Relaxed structures: In0.8125Ga0.1875P/In0.9375Al0.0625P on In0.8125Ga0.1875P(110)

Each layer is strained to the substrate's lattice, and an alloy is one quasirandom cell.

Bulk In0.9375Al0.0625P, strained in its (110) plane (In0.9375Al0.0625P), relaxed in r2SCAN+rVV10:
{"group": "Pmm2", "cell": {"a": 8.204, "b": 8.341, "c": 11.602}, "sites": [["Al", "1a", 0, 0, 0.2497], ["In", "1a", 0, 0, 0.7492], ["In", "1b", 0, 0.5, 0.2488], ["In", "1b", 0, 0.5, 0.7497], ["In", "1c", 0.5, 0, 0.2496], ["In", "1c", 0.5, 0, 0.7487], ["In", "1d", 0.5, 0.5, 0.2492], ["In", "1d", 0.5, 0.5, 0.7494], ["In", "4i", 0.2472, 0.2479, 0.0018], ["In", "4i", 0.248, 0.2475, 0.4967], ["P", "2e", 0.2376, 0, 0.3677], ["P", "2e", 0.25, 0, 0.8757], ["P", "2f", 0.2488, 0.5, 0.8783], ["P", "2f", 0.2499, 0.5, 0.3755], ["P", "2g", 0, 0.2374, 0.1338], ["P", "2g", 0, 0.25, 0.6256], ["P", "2h", 0.5, 0.2489, 0.6232], ["P", "2h", 0.5, 0.25, 0.1259]]}

A superlattice of the two layers (2 Al, 6 Ga, 56 In and 64 P atoms), relaxed in r2SCAN:
128
Lattice="8.2038 0 0 0 11.602 0 0 0 33.0871" pbc="T T T"
P 6.151 10.034 0.891
P 2.059 4.385 0.995
In 4.124 5.846 1.041
In 8.189 5.85 1.024
In 4.126 11.562 1.032
In 8.188 11.561 1.013
P 6.153 4.344 1.062
P 2.06 10.109 1.053
P 0.001 1.477 3.055
In 2.097 2.91 3.069
P 0.002 7.282 3.123
In 6.117 8.71 3.074
P 4.112 1.355 3.17
In 6.119 2.906 3.157
P 4.117 7.152 3.231
In 2.102 8.709 3.172
In 8.191 0.052 5.14
P 2.151 4.426 5.113
P 6.056 10.258 5.098
Ga 4.129 0.051 5.155
Ga 4.116 5.767 5.172
In 8.186 5.772 5.154
P 2.159 10.299 5.169
P 6.053 4.352 5.261
P 4.201 1.461 7.093
In 2.082 2.903 7.142
P 4.101 7.168 7.089
In 6.116 8.711 7.119
P 8.098 1.575 7.168
Ga 6.112 2.908 7.166
P 0.002 7.284 7.172
In 2.09 8.717 7.155
P 6.136 4.244 9.144
In 4.119 0.029 9.217
In 8.182 0.035 9.211
P 2.056 4.328 9.234
In 4.118 5.778 9.223
In 8.179 5.78 9.219
P 6.142 10.124 9.225
P 2.059 10.161 9.233
P 0.001 1.482 11.296
In 2.09 2.907 11.329
In 6.118 2.908 11.321
P 8.196 7.258 11.299
In 2.091 8.709 11.329
In 6.118 8.705 11.328
P 4.106 1.37 11.383
P 4.116 7.142 11.387
Ga 4.124 0.036 13.346
P 2.149 4.445 13.348
Ga 4.116 5.779 13.348
P 2.156 10.279 13.349
In 8.188 0.036 13.361
P 6.052 4.361 13.426
In 8.183 5.787 13.36
P 6.052 10.245 13.352
P 4.197 1.457 15.272
Ga 6.107 2.905 15.328
P 4.099 7.165 15.275
P 8.096 1.581 15.373
In 2.083 2.905 15.364
P -0.001 7.292 15.386
In 2.091 8.717 15.351
In 6.109 8.712 15.381
P 6.138 4.233 17.307
In 4.118 0.047 17.409
In 8.178 0.05 17.419
In 4.115 5.761 17.397
In 8.176 5.761 17.411
P 2.051 10.188 17.412
P 2.049 4.311 17.472
P 6.143 10.144 17.482
P 4.104 1.425 19.542
In 6.152 2.902 19.482
P 4.104 7.228 19.476
P 8.194 7.217 19.496
In 2.043 8.704 19.477
P 8.195 1.417 19.558
In 2.044 2.902 19.58
In 6.152 8.703 19.573
P 6.15 4.345 21.574
P 2.05 4.386 21.646
In 4.118 5.847 21.61
In 8.183 5.845 21.627
P 2.049 10.112 21.588
In 4.12 11.561 21.622
In 8.181 11.559 21.636
P 6.15 10.036 21.75
P 0.001 1.435 23.693
P 4.1 1.431 23.688
In 2.052 2.909 23.703
In 6.151 2.905 23.666
P 4.205 7.325 23.692
P 8.099 7.329 23.699
In 2.052 8.696 23.69
Al 6.151 8.695 23.718
P 6.152 10.046 25.685
P 6.153 4.329 25.767
P 2.052 4.363 25.776
In 4.12 5.829 25.759
In 8.187 5.828 25.759
P 2.052 10.134 25.775
In 4.125 11.576 25.764
In 8.182 11.575 25.762
P 4.113 1.403 27.871
P 8.195 1.407 27.863
In 2.054 2.898 27.865
In 6.153 2.897 27.863
P 0 7.237 27.863
P 4.105 7.232 27.87
In 2.055 8.702 27.864
In 6.153 8.706 27.865
P 6.155 4.33 29.958
P 2.054 4.363 29.951
In 4.122 5.829 29.983
In 8.189 5.828 29.967
P 6.154 10.046 30.045
P 2.054 10.134 29.953
In 4.126 11.578 29.98
In 8.184 11.573 29.961
P 0.006 1.427 32.033
In 2.052 2.911 32.024
P 4.207 7.328 32.049
P 8.101 7.323 32.029
In 2.051 8.696 32.038
Al 6.155 8.694 32.011
P 4.104 1.437 32.057
In 6.16 2.904 32.055
